Relaxed structures: amorphous Zr0.8Ga0.2O1.63N0.18 on 4H-SiC

The learned potential PET-MAD made the insulator by melting and quenching. DFT then relaxed each cell, the stacks only partly.

A periodic stack with two interfaces, and hydrogen caps where the channel is cut (C120Ga7H24N7O68Si120Zr28), relaxed in r2SCAN:
374
Lattice="9.2284 5.328 0 -9.2284 5.328 0 0 0 44.1764" pbc="T T T"
Si 1.539 2.642 0.031
Si -6.158 5.335 0.016
Si -3.07 5.311 0.024
Si 3.075 5.285 0.022
Si 9.191 5.338 0.046
Si 1.532 7.976 0.018
Si -0.012 5.325 0.053
Si -4.628 7.931 0.129
C -3.088 1.789 0.511
C -0.007 1.788 0.641
C -4.616 4.438 0.614
C -1.538 4.425 0.623
C 1.525 4.427 0.634
C 4.618 4.42 0.61
C 7.657 4.437 0.595
C -3.061 7.084 0.634
C -0.037 7.119 0.56
C 3.076 7.079 0.607
C 1.523 9.757 0.611
C 3.045 1.76 0.693
Si -3.076 1.779 2.463
Si -0.003 1.781 2.518
Si -4.613 4.438 2.504
Si -1.538 4.433 2.516
Si 1.536 4.436 2.524
Si 4.619 4.44 2.51
Si -6.162 7.096 2.547
Si -3.065 7.1 2.513
Si -0.013 7.112 2.487
Si 3.08 7.098 2.503
Si -1.549 9.76 2.487
Si 1.536 9.764 2.51
C -1.538 0.888 3.142
C 1.538 0.888 3.142
C -6.152 3.552 3.142
C -3.076 3.552 3.142
C 0 3.552 3.142
C 3.076 3.552 3.142
C 6.152 3.552 3.142
C -4.614 6.216 3.142
C -1.538 6.216 3.142
C 1.538 6.216 3.142
C 4.614 6.216 3.142
C 0 8.88 3.142
Si -1.538 0.888 5.036
Si 1.538 0.888 5.036
Si -6.152 3.552 5.036
Si -3.076 3.552 5.036
Si 0 3.552 5.036
Si 3.076 3.552 5.036
Si 6.152 3.552 5.036
Si -4.614 6.216 5.036
Si -1.538 6.216 5.036
Si 1.538 6.216 5.036
Si 4.614 6.216 5.036
Si 0 8.88 5.036
C -3.076 1.776 5.666
C 0 1.776 5.666
C 3.076 1.776 5.666
C -7.69 4.44 5.666
C -4.614 4.44 5.666
C -1.538 4.44 5.666
C 1.538 4.44 5.666
C 4.614 4.44 5.666
C 7.69 4.44 5.666
C -3.076 7.104 5.666
C 0 7.104 5.666
C 3.076 7.104 5.666
Si -3.076 1.776 7.554
Si 0 1.776 7.554
Si 3.076 1.776 7.554
Si -7.69 4.44 7.554
Si -4.614 4.44 7.554
Si -1.538 4.44 7.554
Si 1.538 4.44 7.554
Si 4.614 4.44 7.554
Si 7.69 4.44 7.554
Si -3.076 7.104 7.554
Si 0 7.104 7.554
Si 3.076 7.104 7.554
C 0 0 8.178
C -4.614 2.664 8.178
C -1.538 2.664 8.178
C 1.538 2.664 8.178
C 4.614 2.664 8.178
C -6.152 5.328 8.178
C -3.076 5.328 8.178
C 0 5.328 8.178
C 3.076 5.328 8.178
C 6.152 5.328 8.178
C -1.538 7.992 8.178
C 1.538 7.992 8.178
Si 0 0 10.071
Si -4.614 2.664 10.071
Si -1.538 2.664 10.071
Si 1.538 2.664 10.071
Si 4.614 2.664 10.071
Si -6.152 5.328 10.071
Si -3.076 5.328 10.071
Si 0 5.328 10.071
Si 3.076 5.328 10.071
Si 6.152 5.328 10.071
Si -1.538 7.992 10.071
Si 1.538 7.992 10.071
C -3.076 1.776 10.702
C 0 1.776 10.702
C 3.076 1.776 10.702
C -7.69 4.44 10.702
C -4.614 4.44 10.702
C -1.538 4.44 10.702
C 1.538 4.44 10.702
C 4.614 4.44 10.702
C 7.69 4.44 10.702
C -3.076 7.104 10.702
C 0 7.104 10.702
C 3.076 7.104 10.702
H -3.076 1.776 11.772
H 0 1.776 11.772
H 3.076 1.776 11.772
H -7.69 4.44 11.772
H -4.614 4.44 11.772
H -1.538 4.44 11.772
H 1.538 4.44 11.772
H 4.614 4.44 11.772
H 7.69 4.44 11.772
H -3.076 7.104 11.772
H 0 7.104 11.772
H 3.076 7.104 11.772
H -3.076 1.776 15.632
H 0 1.776 15.632
H 3.076 1.776 15.632
H -7.69 4.44 15.632
H -4.614 4.44 15.632
H -1.538 4.44 15.632
H 1.538 4.44 15.632
H 4.614 4.44 15.632
H 7.69 4.44 15.632
H -3.076 7.104 15.632
H 0 7.104 15.632
H 3.076 7.104 15.632
C -3.076 1.776 16.702
C 0 1.776 16.702
C 3.076 1.776 16.702
C -7.69 4.44 16.702
C -4.614 4.44 16.702
C -1.538 4.44 16.702
C 1.538 4.44 16.702
C 4.614 4.44 16.702
C 7.69 4.44 16.702
C -3.076 7.104 16.702
C 0 7.104 16.702
C 3.076 7.104 16.702
Si 0 0 17.333
Si -4.614 2.664 17.333
Si -1.538 2.664 17.333
Si 1.538 2.664 17.333
Si 4.614 2.664 17.333
Si -6.152 5.328 17.333
Si -3.076 5.328 17.333
Si 0 5.328 17.333
Si 3.076 5.328 17.333
Si 6.152 5.328 17.333
Si -1.538 7.992 17.333
Si 1.538 7.992 17.333
C 0 0 19.227
C -4.614 2.664 19.227
C -1.538 2.664 19.227
C 1.538 2.664 19.227
C 4.614 2.664 19.227
C -6.152 5.328 19.227
C -3.076 5.328 19.227
C 0 5.328 19.227
C 3.076 5.328 19.227
C 6.152 5.328 19.227
C -1.538 7.992 19.227
C 1.538 7.992 19.227
Si -3.076 1.776 19.85
Si 0 1.776 19.85
Si 3.076 1.776 19.85
Si -7.69 4.44 19.85
Si -4.614 4.44 19.85
Si -1.538 4.44 19.85
Si 1.538 4.44 19.85
Si 4.614 4.44 19.85
Si 7.69 4.44 19.85
Si -3.076 7.104 19.85
Si 0 7.104 19.85
Si 3.076 7.104 19.85
C -3.076 1.776 21.738
C 0 1.776 21.738
C 3.076 1.776 21.738
C -7.69 4.44 21.738
C -4.614 4.44 21.738
C -1.538 4.44 21.738
C 1.538 4.44 21.738
C 4.614 4.44 21.738
C 7.69 4.44 21.738
C -3.076 7.104 21.738
C 0 7.104 21.738
C 3.076 7.104 21.738
Si -1.538 0.888 22.368
Si 1.538 0.888 22.368
Si -6.152 3.552 22.368
Si -3.076 3.552 22.368
Si 0 3.552 22.368
Si 3.076 3.552 22.368
Si 6.152 3.552 22.368
Si -4.614 6.216 22.368
Si -1.538 6.216 22.368
Si 1.538 6.216 22.368
Si 4.614 6.216 22.368
Si 0 8.88 22.368
C -1.538 0.888 24.262
C 1.538 0.888 24.262
C -6.152 3.552 24.262
C -3.076 3.552 24.262
C 0 3.552 24.262
C 3.076 3.552 24.262
C 6.152 3.552 24.262
C -4.614 6.216 24.262
C -1.538 6.216 24.262
C 1.538 6.216 24.262
C 4.614 6.216 24.262
C 0 8.88 24.262
Si -3.069 1.775 24.907
Si 0.004 1.777 24.897
Si -4.614 4.436 24.883
Si -1.533 4.438 24.89
Si 1.54 4.44 24.894
Si 4.614 4.44 24.908
Si 7.696 4.446 24.903
Si -6.151 7.102 24.888
Si -3.075 7.103 24.894
Si 0.001 7.107 24.891
Si 3.076 7.102 24.899
Si 1.536 9.766 24.887
C -3.053 1.778 26.803
C 0.027 1.79 26.782
C -4.612 4.433 26.772
C -1.517 4.446 26.783
C 1.549 4.449 26.788
C 4.62 4.441 26.821
C 7.716 4.457 26.804
C -6.144 7.097 26.774
C -3.066 7.099 26.79
C 0.007 7.119 26.786
C 3.078 7.108 26.8
C 1.539 9.766 26.784
Si 0.03 0.038 27.422
Si -4.598 2.658 27.421
Si 1.561 2.671 27.424
Si -6.152 5.321 27.359
Si -3.068 5.308 27.357
Si 0.02 5.348 27.374
Si 3.072 5.338 27.433
Si 6.179 5.329 27.425
Si -4.609 7.972 27.412
Si -1.532 8.005 27.422
Si 1.541 7.998 27.407
Si -1.498 2.666 27.454
O 1.707 2.736 29.049
O -6.182 5.247 29.027
O -3.086 5.178 29.014
O 0.024 5.434 29.047
O 4.629 7.925 29.045
O -1.572 8.05 29.044
O 0.173 0.136 29.074
O 6.186 5.3 29.084
O 3.027 5.357 29.109
O -4.64 7.912 29.064
O 1.49 8.029 29.084
N -1.354 2.725 29.154
Zr -1.451 4.457 30.237
Zr 3.046 3.432 30.388
Zr -4.659 5.624 30.433
Zr 4.802 6.387 30.376
Zr 1.469 9.802 30.409
Zr 1.214 6.474 30.584
Zr -2.682 8.805 30.552
Zr -0.971 1.412 30.722
O -3.237 6.901 31.007
O 4.762 4.377 31.114
O 8.033 4.717 31.168
O 3.125 6.955 31.443
O -5.853 7.065 31.417
O 1.813 4.655 31.46
N 6.329 6.974 31.514
O -6.017 4.574 31.556
O -0.481 5.8 31.579
O -3.065 4.556 31.696
O 0.889 8.269 31.654
O -0.585 3.179 31.758
O 0.841 0.498 31.898
O -1.853 8.149 32.531
Ga -3.181 2.955 32.769
Zr -2.483 6.325 32.848
Zr 0.56 4.422 33.112
Zr -0.456 9.51 33.103
Zr -6.58 6.108 33.182
Zr 2.767 7.713 33.296
O 1.871 2.715 33.515
O -4.718 3.491 33.697
O 6.834 4.967 33.814
O 1.325 6.36 33.763
O -4.207 6.453 33.848
O 1.77 9.562 33.781
O -1.195 5.389 34.116
O 4.139 6.408 34.307
O -2.336 2.637 34.437
Ga 5.153 4.891 34.603
O -0.048 0.332 34.833
O -0.254 8.257 34.82
Ga 7.505 6.311 34.924
O 0.935 4.406 35.204
O -6.368 6.353 35.279
Zr 2.396 3.026 35.528
Zr -4.2 2.731 35.635
Zr -0.047 6.268 35.581
N 4.346 3.695 35.811
Zr 1.112 9.475 35.838
O 2.886 8.421 35.905
Zr -4.1 6.464 36.02
O 6.097 6.04 36.135
O -3.751 4.52 36.319
O -2.127 6.864 36.643
O 0.687 7.647 37.152
O 1.624 2.706 37.433
O -0.242 5.217 37.465
Zr 4.673 5.268 37.548
O 4.525 7.326 37.567
N -7.892 4.918 37.778
O 2.606 5.623 37.794
N -5.04 6.575 37.829
Zr 2.626 7.776 38.014
Ga -6.85 6.439 38.245
Zr -1.274 6.718 38.517
Zr 1.048 4.234 38.654
Ga -4.203 5.351 38.919
O 5.571 5.013 39.175
Ga 0.153 9.858 39.162
O -1.119 8.534 39.329
O -5.327 4.023 39.438
N -2.622 5.687 39.854
O 2.215 1.921 40.017
O -0.226 3.192 40.019
O 0.02 5.775 40.006
O 8.174 5.762 40.022
O 2.192 7.523 40.003
O 2.389 4.638 40.169
O -4.049 8.21 40.441
O -7.91 4.85 40.583
Zr 6.774 4.401 40.827
Zr 0.404 1.366 41.156
Zr 3.302 3.159 41.222
Zr -1.327 4.474 41.164
Zr -6.247 3.804 41.265
Zr 1.586 6.154 41.338
Ga -3.128 6.968 41.576
N -1.819 8.127 42.269
O -1.335 2.81 42.447
O 6.063 5.322 42.437
O 1.623 2.593 42.533
O -4.867 2.828 42.46
O 2.989 5.124 42.54
O -2.927 5.302 42.527
O 0.019 5.318 42.54
O 1.62 7.88 42.529
O -0.156 0.175 42.626
O -6.171 5.334 42.559
O -4.708 7.697 42.697
Si -1.601 8.03 43.989
Si -1.516 2.667 44.105
Si 6.136 5.326 44.082
Si 4.576 8.011 44.076

A periodic stack with two interfaces, and hydrogen caps where the channel is cut (C120Ga7H24N7O68Si120Zr28), relaxed in r2SCAN:
374
Lattice="9.2284 5.328 0 -9.2284 5.328 0 0 0 43.3718" pbc="T T T"
Si 1.554 2.652 -0.003
Si -6.201 5.309 0.045
Si 3.088 5.316 0.013
Si 9.184 5.31 0.007
Si -4.624 7.935 0.017
Si 1.516 7.993 0.028
Si 6.121 5.32 0.087
C -0.003 1.769 0.575
C -4.623 4.431 0.563
C -1.533 4.432 0.599
C 1.541 4.425 0.611
C 4.596 4.396 0.639
C 7.67 4.433 0.648
C -6.163 7.084 0.648
C -3.075 7.088 0.61
C -0.025 7.096 0.588
C 3.058 7.094 0.622
C 6.142 7.107 0.631
C 1.502 9.758 0.652
Si -3.077 1.781 2.512
Si -0.001 1.775 2.498
Si 3.075 1.775 2.527
Si -4.612 4.437 2.491
Si -1.536 4.44 2.496
Si 1.537 4.438 2.506
Si 4.609 4.427 2.523
Si -3.072 7.101 2.506
Si -0.008 7.099 2.494
Si 3.072 7.101 2.511
Si -1.538 9.763 2.523
Si 1.529 9.766 2.529
C -1.538 0.888 3.142
C 1.538 0.888 3.142
C -6.152 3.552 3.142
C -3.076 3.552 3.142
C 0 3.552 3.142
C 3.076 3.552 3.142
C 6.152 3.552 3.142
C -4.614 6.216 3.142
C -1.538 6.216 3.142
C 1.538 6.216 3.142
C 4.614 6.216 3.142
C 0 8.88 3.142
Si -1.538 0.888 5.036
Si 1.538 0.888 5.036
Si -6.152 3.552 5.036
Si -3.076 3.552 5.036
Si 0 3.552 5.036
Si 3.076 3.552 5.036
Si 6.152 3.552 5.036
Si -4.614 6.216 5.036
Si -1.538 6.216 5.036
Si 1.538 6.216 5.036
Si 4.614 6.216 5.036
Si 0 8.88 5.036
C -3.076 1.776 5.666
C 0 1.776 5.666
C 3.076 1.776 5.666
C -7.69 4.44 5.666
C -4.614 4.44 5.666
C -1.538 4.44 5.666
C 1.538 4.44 5.666
C 4.614 4.44 5.666
C 7.69 4.44 5.666
C -3.076 7.104 5.666
C 0 7.104 5.666
C 3.076 7.104 5.666
Si -3.076 1.776 7.554
Si 0 1.776 7.554
Si 3.076 1.776 7.554
Si -7.69 4.44 7.554
Si -4.614 4.44 7.554
Si -1.538 4.44 7.554
Si 1.538 4.44 7.554
Si 4.614 4.44 7.554
Si 7.69 4.44 7.554
Si -3.076 7.104 7.554
Si 0 7.104 7.554
Si 3.076 7.104 7.554
C 0 0 8.178
C -4.614 2.664 8.178
C -1.538 2.664 8.178
C 1.538 2.664 8.178
C 4.614 2.664 8.178
C -6.152 5.328 8.178
C -3.076 5.328 8.178
C 0 5.328 8.178
C 3.076 5.328 8.178
C 6.152 5.328 8.178
C -1.538 7.992 8.178
C 1.538 7.992 8.178
Si 0 0 10.071
Si -4.614 2.664 10.071
Si -1.538 2.664 10.071
Si 1.538 2.664 10.071
Si 4.614 2.664 10.071
Si -6.152 5.328 10.071
Si -3.076 5.328 10.071
Si 0 5.328 10.071
Si 3.076 5.328 10.071
Si 6.152 5.328 10.071
Si -1.538 7.992 10.071
Si 1.538 7.992 10.071
C -3.076 1.776 10.702
C 0 1.776 10.702
C 3.076 1.776 10.702
C -7.69 4.44 10.702
C -4.614 4.44 10.702
C -1.538 4.44 10.702
C 1.538 4.44 10.702
C 4.614 4.44 10.702
C 7.69 4.44 10.702
C -3.076 7.104 10.702
C 0 7.104 10.702
C 3.076 7.104 10.702
H -3.076 1.776 11.772
H 0 1.776 11.772
H 3.076 1.776 11.772
H -7.69 4.44 11.772
H -4.614 4.44 11.772
H -1.538 4.44 11.772
H 1.538 4.44 11.772
H 4.614 4.44 11.772
H 7.69 4.44 11.772
H -3.076 7.104 11.772
H 0 7.104 11.772
H 3.076 7.104 11.772
H -3.076 1.776 15.632
H 0 1.776 15.632
H 3.076 1.776 15.632
H -7.69 4.44 15.632
H -4.614 4.44 15.632
H -1.538 4.44 15.632
H 1.538 4.44 15.632
H 4.614 4.44 15.632
H 7.69 4.44 15.632
H -3.076 7.104 15.632
H 0 7.104 15.632
H 3.076 7.104 15.632
C -3.076 1.776 16.702
C 0 1.776 16.702
C 3.076 1.776 16.702
C -7.69 4.44 16.702
C -4.614 4.44 16.702
C -1.538 4.44 16.702
C 1.538 4.44 16.702
C 4.614 4.44 16.702
C 7.69 4.44 16.702
C -3.076 7.104 16.702
C 0 7.104 16.702
C 3.076 7.104 16.702
Si 0 0 17.333
Si -4.614 2.664 17.333
Si -1.538 2.664 17.333
Si 1.538 2.664 17.333
Si 4.614 2.664 17.333
Si -6.152 5.328 17.333
Si -3.076 5.328 17.333
Si 0 5.328 17.333
Si 3.076 5.328 17.333
Si 6.152 5.328 17.333
Si -1.538 7.992 17.333
Si 1.538 7.992 17.333
C 0 0 19.227
C -4.614 2.664 19.227
C -1.538 2.664 19.227
C 1.538 2.664 19.227
C 4.614 2.664 19.227
C -6.152 5.328 19.227
C -3.076 5.328 19.227
C 0 5.328 19.227
C 3.076 5.328 19.227
C 6.152 5.328 19.227
C -1.538 7.992 19.227
C 1.538 7.992 19.227
Si -3.076 1.776 19.85
Si 0 1.776 19.85
Si 3.076 1.776 19.85
Si -7.69 4.44 19.85
Si -4.614 4.44 19.85
Si -1.538 4.44 19.85
Si 1.538 4.44 19.85
Si 4.614 4.44 19.85
Si 7.69 4.44 19.85
Si -3.076 7.104 19.85
Si 0 7.104 19.85
Si 3.076 7.104 19.85
C -3.076 1.776 21.738
C 0 1.776 21.738
C 3.076 1.776 21.738
C -7.69 4.44 21.738
C -4.614 4.44 21.738
C -1.538 4.44 21.738
C 1.538 4.44 21.738
C 4.614 4.44 21.738
C 7.69 4.44 21.738
C -3.076 7.104 21.738
C 0 7.104 21.738
C 3.076 7.104 21.738
Si -1.538 0.888 22.369
Si 1.538 0.888 22.369
Si -6.152 3.552 22.369
Si -3.076 3.552 22.369
Si 0 3.552 22.369
Si 3.076 3.552 22.369
Si 6.152 3.552 22.369
Si -4.614 6.216 22.369
Si -1.538 6.216 22.369
Si 1.538 6.216 22.369
Si 4.614 6.216 22.369
Si 0 8.88 22.369
C -1.538 0.888 24.262
C 1.538 0.888 24.262
C -6.152 3.552 24.262
C -3.076 3.552 24.262
C 0 3.552 24.262
C 3.076 3.552 24.262
C 6.152 3.552 24.262
C -4.614 6.216 24.262
C -1.538 6.216 24.262
C 1.538 6.216 24.262
C 4.614 6.216 24.262
C 0 8.88 24.262
Si -3.073 1.774 24.899
Si 0.008 1.78 24.897
Si 3.076 1.777 24.888
Si -4.616 4.44 24.91
Si -1.533 4.432 24.897
Si 1.542 4.446 24.878
Si 4.619 4.437 24.872
Si 7.691 4.446 24.889
Si -3.076 7.1 24.89
Si -0.001 7.104 24.893
Si 3.075 7.118 24.912
Si 1.538 9.763 24.921
C 4.634 4.437 26.745
C -3.061 1.773 26.794
C 0.041 1.798 26.789
C 3.082 1.791 26.771
C -1.516 4.415 26.784
C -4.611 4.454 26.818
C 1.565 4.482 26.76
C 7.697 4.461 26.774
C -3.071 7.1 26.782
C -0.011 7.107 26.778
C 3.082 7.145 26.837
C 1.54 9.764 26.841
Si 3.129 5.351 27.333
Si 0.004 0.027 27.429
Si -1.501 2.631 27.431
Si -4.575 2.688 27.447
Si 1.573 2.724 27.383
Si -3.043 5.318 27.407
Si 0.003 5.331 27.395
Si 6.155 5.321 27.398
Si -6.153 5.353 27.438
Si -4.608 7.993 27.383
Si -1.542 8.01 27.359
Si 1.493 7.988 27.496
O -0.082 0.115 29.041
O 4.622 2.693 29.037
O 1.717 2.938 29.036
O -2.939 5.194 29.019
O 0.087 5.305 29.03
O 3.275 5.404 28.998
O -1.614 8.089 29.002
O -1.475 2.502 29.083
O -4.397 2.65 29.108
O 6.035 5.252 29.07
O -6.185 5.535 29.068
O 1.263 7.885 29.135
Ga 4.705 6.322 30.084
Zr 2.7 1.69 30.314
Zr 1.671 5.154 30.258
Zr -2.743 3.746 30.367
Zr -3.181 8.727 30.382
Zr -0.184 8.011 30.597
Zr -0.805 1.027 30.699
O -1.349 9.739 31.086
O 1.103 1.069 31.236
O 6.157 7.09 31.225
O 3.247 6.634 31.302
O -2.105 7.304 31.4
O 5.044 4.781 31.536
O -1.015 3.458 31.552
O 0.571 6.268 31.589
O -4.88 7.428 31.582
O -3.776 4.739 31.696
N 1.943 3.801 31.788
O 1.04 8.771 32.108
Zr -3.369 6.329 32.746
Zr 3.765 3.726 32.811
Zr 2.115 7.19 32.949
Zr 0.172 4.135 33.006
Zr 5.286 6.789 33.071
O -0.684 0.839 33.215
O 3.892 8.189 33.581
O -1.596 5.522 33.672
Zr 0.4 9.893 33.725
O 3.622 5.642 33.816
O -3.789 8.161 33.845
O -2.743 2.802 34.09
O -6.974 5.596 34.1
O 1.025 5.838 34.177
O -1.043 8.402 34.344
O -4.206 5.328 34.408
O 6.238 5.515 34.36
O 2.776 3.306 34.5
O 1.641 8.386 34.651
N 0.049 3.17 34.925
Ga -0.516 6.688 34.874
Zr -1.416 1.516 35.101
Zr -5.901 4.162 35.145
Zr -2.629 4.46 35.289
Zr 6.35 3.73 35.415
Zr 1.777 1.772 35.456
Zr 2.93 5.085 35.734
N 0.212 0.363 35.809
N -1.215 5.706 36.393
O 4.543 4.191 36.517
O -3.507 7.362 36.505
O -4.222 3.916 36.572
O -1.815 2.968 36.74
O -5.959 6.288 36.72
O 3.897 6.739 36.699
O 2.015 3.331 36.941
O 1.377 5.827 36.877
O 6.889 5.82 36.87
O -1.269 8.656 36.921
Zr 0.03 4.11 37.013
O 2.477 9.171 37.095
Ga 8.614 5.002 37.327
Zr 4.008 2.57 37.711
Zr 5.688 7.332 37.723
Zr -2.093 7.086 37.865
Zr 2.214 7.373 37.937
Zr -5.063 4.732 38.336
O -3.058 3.728 38.965
N -4.14 6.478 39.021
O 0.056 3.913 39.099
O 8.843 5.19 39.145
O 3.819 8.128 39.071
O -2.822 8.687 39.198
O 0.729 8.007 39.321
O -6.728 5.558 39.387
O 2.692 5.89 39.394
O 5.7 6.18 39.431
O 3.011 3.012 39.489
O -1.449 6.193 39.585
Zr -1.689 4.2 40.344
Zr 7.129 4.798 40.308
Zr 1.735 4.398 40.363
Zr 1.218 9.761 40.4
Ga 4.139 6.633 40.473
Ga -3.117 7.109 40.62
Ga -6.112 6.923 40.706
Ga -0.145 7.061 40.814
N 0.127 5.296 41.559
N -1.636 8.079 41.552
O -1.555 2.738 41.699
O 1.735 2.686 41.707
O 3.152 5.317 41.736
O -2.947 5.363 41.67
O -4.64 7.671 41.722
O 4.538 7.9 41.714
O 1.398 8.102 41.748
O -0.154 10.557 41.709
O 6.029 5.293 41.848
O -6.446 5.368 41.782
Si -1.553 2.658 43.339
Si -3.064 5.316 43.337
Si 0.019 5.311 43.304
Si -1.569 8.012 43.31
Si 4.593 7.96 43.327
